Relaxed structures: Fm-3m NbN(100) on P4/nmm SrHCl(001)

9 cells of NbN(100) on 5 of SrHCl(001), with [01-1] along [120]; the film is strained by −2.2% and −2.2% in the plane and +1.0% along its normal. The learned potential PET-MAD placed the film on the substrate, for up to three pairs of terminations. DFT then relaxed up to 6 Å on each side of the interface, with the rest of the substrate held and the rest of the film rigid, and the same atoms of each slab alone.

The interface (30 Cl, 30 H, 54 N, 54 Nb and 30 Sr atoms), relaxed in r2SCAN+rVV10:
198
Lattice="4.0846 8.1691 0 -8.1691 4.0846 0 0 0 48" pbc="T T F"
Cl -6.124 4.09 7.259
Cl -2.04 4.09 7.259
Cl 2.045 4.09 7.259
Cl -2.04 8.174 7.259
Cl 2.045 8.174 7.259
Sr -4.081 2.046 8.373
Sr 0.003 2.046 8.373
Sr -4.081 6.13 8.373
Sr 0.003 6.13 8.373
Sr -4.081 10.215 8.373
H 0.001 0.001 9.777
H -2.044 2.044 9.776
H -4.084 4.086 9.777
H 0.001 4.086 9.777
H -6.129 6.129 9.776
H -2.044 6.129 9.776
H 2.04 6.129 9.776
H -4.084 8.17 9.777
H 0.001 8.17 9.777
H -2.044 10.213 9.776
Sr -6.128 4.087 11.172
Sr -2.043 4.087 11.172
Sr 2.041 4.087 11.172
Sr -2.043 8.171 11.172
Sr 2.041 8.171 11.172
Cl -4.085 2.042 12.224
Cl 0 2.042 12.224
Cl -4.085 6.127 12.224
Cl 0 6.127 12.224
Cl -4.085 10.211 12.224
Cl -6.127 4.085 14.28
Cl -2.042 4.085 14.28
Cl 2.042 4.085 14.28
Cl -2.042 8.169 14.28
Cl 2.042 8.169 14.28
Sr -4.085 2.042 15.315
Sr 0 2.042 15.315
Sr -4.085 6.127 15.315
Sr 0 6.127 15.315
Sr -4.085 10.211 15.315
H 0 0 16.723
H -2.042 2.042 16.723
H -4.085 4.085 16.723
H 0 4.085 16.723
H -6.127 6.127 16.723
H -2.042 6.127 16.723
H 2.042 6.127 16.723
H -4.085 8.169 16.723
H 0 8.169 16.723
H -2.042 10.211 16.723
Sr -6.127 4.085 18.131
Sr -2.042 4.085 18.131
Sr 2.042 4.085 18.131
Sr -2.042 8.169 18.131
Sr 2.042 8.169 18.131
Cl -4.085 2.042 19.166
Cl 0 2.042 19.166
Cl -4.085 6.127 19.166
Cl 0 6.127 19.166
Cl -4.085 10.211 19.166
Cl -6.127 4.085 21.222
Cl -2.042 4.085 21.222
Cl 2.042 4.085 21.222
Cl -2.042 8.169 21.222
Cl 2.042 8.169 21.222
Sr 0.004 6.121 22.222
Sr -4.087 10.219 22.245
Sr 0.005 2.042 22.261
Sr -4.081 6.123 22.275
Sr -0.008 10.206 22.264
H -2.046 2.038 23.649
H -4.084 4.068 23.644
H 0.005 4.106 23.647
H -6.124 6.127 23.647
H -1.998 6.124 23.648
H 4.083 8.167 23.643
H -2.067 10.208 23.647
H 2.026 6.126 23.664
H -0.002 8.126 23.658
H -4.086 8.197 23.66
Sr -2.033 4.083 25.039
Sr 2.036 4.087 25.048
Sr -2.042 8.164 25.038
Sr 2.042 8.165 25.039
Sr -6.128 4.077 25.077
Cl 0.019 2.063 26.027
Cl -4.028 6.113 25.976
Cl -0.063 10.155 26.023
Cl -4.114 10.315 26.131
Cl 0.016 6.043 26.259
N -6.058 3.697 28.692
N -0.635 0.949 28.914
N 0.757 3.684 28.878
N -1.998 5.039 28.893
N -4.719 6.419 28.939
N 2.114 6.416 28.937
N -3.332 9.101 28.922
N -3.315 2.332 28.964
N -0.625 7.791 28.955
Nb -4.054 4.369 29.22
Nb -6.762 5.707 29.195
Nb 0.057 5.735 29.234
Nb -1.287 9.849 29.222
Nb -3.987 11.148 29.182
Nb -1.272 3.017 29.255
Nb -2.672 7.075 29.27
Nb -5.397 8.451 29.267
Nb 1.432 8.453 29.287
Nb -6.068 3.692 31.1
Nb -0.641 0.968 31.205
Nb -3.331 2.308 31.225
Nb 0.745 3.681 31.188
Nb -1.983 5.049 31.201
Nb -4.682 6.426 31.214
Nb 2.106 6.416 31.21
Nb -0.617 7.77 31.217
Nb -3.351 9.12 31.209
N -6.743 5.731 31.349
N -1.301 3.019 31.418
N -4.017 4.361 31.377
N -2.64 7.093 31.435
N 1.414 8.438 31.447
N -5.395 8.46 31.421
N -1.305 9.807 31.392
N -4.025 11.177 31.365
N 0.062 5.726 31.461
N -6.072 3.701 33.201
N 0.764 3.618 33.433
N -0.639 0.973 33.505
N -3.316 2.316 33.537
N -2.035 5.036 33.499
N -4.691 6.428 33.509
N 2.155 6.427 33.512
N -0.629 7.806 33.547
N -3.361 9.111 33.525
Nb -1.252 3.065 33.83
Nb -4.127 4.332 33.812
Nb -6.716 5.641 33.817
Nb 0.074 5.682 33.797
Nb -2.624 7.072 33.842
Nb 1.41 8.412 33.844
Nb -5.456 8.463 33.831
Nb -1.339 9.923 33.808
Nb -3.92 11.21 33.813
Nb -0.622 0.975 35.929
Nb -3.345 2.336 35.929
N -1.303 3.016 35.93
Nb -6.068 3.698 35.929
Nb 0.74 3.698 35.929
N -4.026 4.377 35.93
Nb -1.983 5.059 35.929
N -6.749 5.739 35.93
N 0.058 5.739 35.93
Nb -4.706 6.421 35.929
Nb 2.101 6.421 35.929
N -2.665 7.1 35.93
Nb -0.622 7.782 35.929
N -5.388 8.462 35.93
N 1.42 8.462 35.93
Nb -3.345 9.144 35.929
N -1.303 9.823 35.93
N -4.026 11.185 35.93
N -0.616 0.977 38.105
N -3.34 2.339 38.105
N -6.062 3.7 38.105
N 0.745 3.7 38.105
N -1.978 5.062 38.105
N -4.701 6.424 38.105
N 2.107 6.423 38.105
N -0.616 7.785 38.105
N -3.34 9.146 38.105
Nb -1.298 3.021 38.32
Nb -4.021 4.383 38.32
Nb -6.744 5.744 38.32
Nb 0.064 5.744 38.32
Nb -2.659 7.106 38.32
Nb -5.382 8.467 38.32
Nb 1.425 8.467 38.32
Nb -1.298 9.829 38.32
Nb -4.021 11.19 38.32
Nb -0.617 0.974 40.252
Nb -3.34 2.335 40.252
Nb -6.063 3.697 40.252
Nb 0.744 3.697 40.252
Nb -1.979 5.058 40.252
Nb -4.702 6.42 40.252
Nb 2.106 6.42 40.252
Nb -0.617 7.781 40.252
Nb -3.34 9.143 40.252
N -1.297 3.016 40.551
N -4.02 4.378 40.551
N -6.744 5.739 40.551
N 0.064 5.739 40.551
N -2.659 7.101 40.551
N -5.382 8.462 40.551
N 1.426 8.462 40.551
N -1.297 9.824 40.551
N -4.02 11.185 40.551

The strained slab of Fm-3m NbN(100) alone (54 N and 54 Nb atoms), relaxed in r2SCAN+rVV10:
108
Lattice="4.0846 8.1691 0 -8.1691 4.0846 0 0 0 25.6" pbc="T T F"
N -0.626 0.961 6.889
N -3.354 2.322 6.87
N -6.08 3.681 6.89
N 0.727 3.681 6.89
N -1.988 5.045 6.89
N -4.715 6.406 6.87
N 2.092 6.406 6.871
N -0.634 7.766 6.89
N -3.349 9.13 6.889
Nb -1.319 3.001 7.242
Nb -4.034 4.362 7.245
Nb -6.75 5.728 7.242
Nb 0.057 5.729 7.242
Nb -2.68 7.085 7.242
Nb -5.395 8.447 7.245
Nb 1.412 8.447 7.245
Nb -1.304 9.813 7.241
Nb -4.042 11.17 7.242
Nb -0.625 0.963 9.196
Nb -3.353 2.319 9.185
Nb -6.083 3.682 9.196
Nb 0.725 3.682 9.196
Nb -1.986 5.048 9.196
Nb -4.715 6.404 9.185
Nb 2.093 6.404 9.185
Nb -0.637 7.767 9.196
Nb -3.348 9.132 9.196
N -1.315 3.002 9.402
N -4.034 4.361 9.404
N -6.755 5.728 9.401
N 0.053 5.728 9.402
N -2.677 7.087 9.401
N -5.395 8.445 9.404
N 1.413 8.445 9.404
N -1.309 9.812 9.401
N -4.038 11.171 9.401
N -3.355 2.323 11.426
N -4.717 6.407 11.427
N 2.091 6.408 11.428
N -0.608 0.968 11.489
N -6.099 3.676 11.489
N 0.708 3.676 11.491
N -1.97 5.053 11.489
N -0.653 7.76 11.49
N -3.331 9.137 11.488
Nb -1.353 2.99 11.824
Nb -4.034 4.365 11.81
Nb -6.718 5.74 11.825
Nb 0.09 5.739 11.825
Nb -2.714 7.075 11.824
Nb -5.395 8.45 11.81
Nb 1.412 8.451 11.811
Nb -1.272 9.825 11.825
Nb -4.075 11.159 11.824
Nb -0.634 0.958 13.919
Nb -3.357 2.32 13.919
N -1.315 2.999 13.92
Nb -6.08 3.681 13.919
Nb 0.728 3.681 13.919
N -4.038 4.361 13.92
Nb -1.995 5.043 13.919
N -6.761 5.722 13.92
N 0.046 5.722 13.92
Nb -4.718 6.404 13.919
Nb 2.089 6.404 13.919
N -2.677 7.083 13.92
Nb -0.634 7.766 13.919
N -5.4 8.445 13.92
N 1.408 8.445 13.92
Nb -3.357 9.127 13.919
N -1.315 9.807 13.92
N -4.038 11.168 13.92
N -0.628 0.961 16.095
N -3.352 2.322 16.095
N -6.075 3.684 16.095
N 0.733 3.684 16.095
N -1.99 5.045 16.095
N -4.713 6.407 16.095
N 2.095 6.407 16.095
N -0.629 7.768 16.095
N -3.352 9.13 16.095
Nb -1.31 3.004 16.309
Nb -4.033 4.366 16.309
Nb -6.756 5.728 16.309
Nb 0.052 5.728 16.309
Nb -2.672 7.089 16.309
Nb -5.394 8.45 16.309
Nb 1.413 8.45 16.309
Nb -1.31 9.812 16.309
Nb -4.033 11.174 16.309
Nb -0.629 0.957 18.241
Nb -3.352 2.319 18.241
Nb -6.075 3.68 18.241
Nb 0.732 3.68 18.241
Nb -1.991 5.042 18.241
Nb -4.714 6.403 18.241
Nb 2.094 6.403 18.241
Nb -0.629 7.765 18.241
Nb -3.352 9.126 18.241
N -1.31 3 18.54
N -4.033 4.361 18.54
N -6.756 5.723 18.54
N 0.052 5.723 18.54
N -2.671 7.084 18.54
N -5.394 8.446 18.54
N 1.414 8.446 18.54
N -1.31 9.807 18.54
N -4.032 11.169 18.54
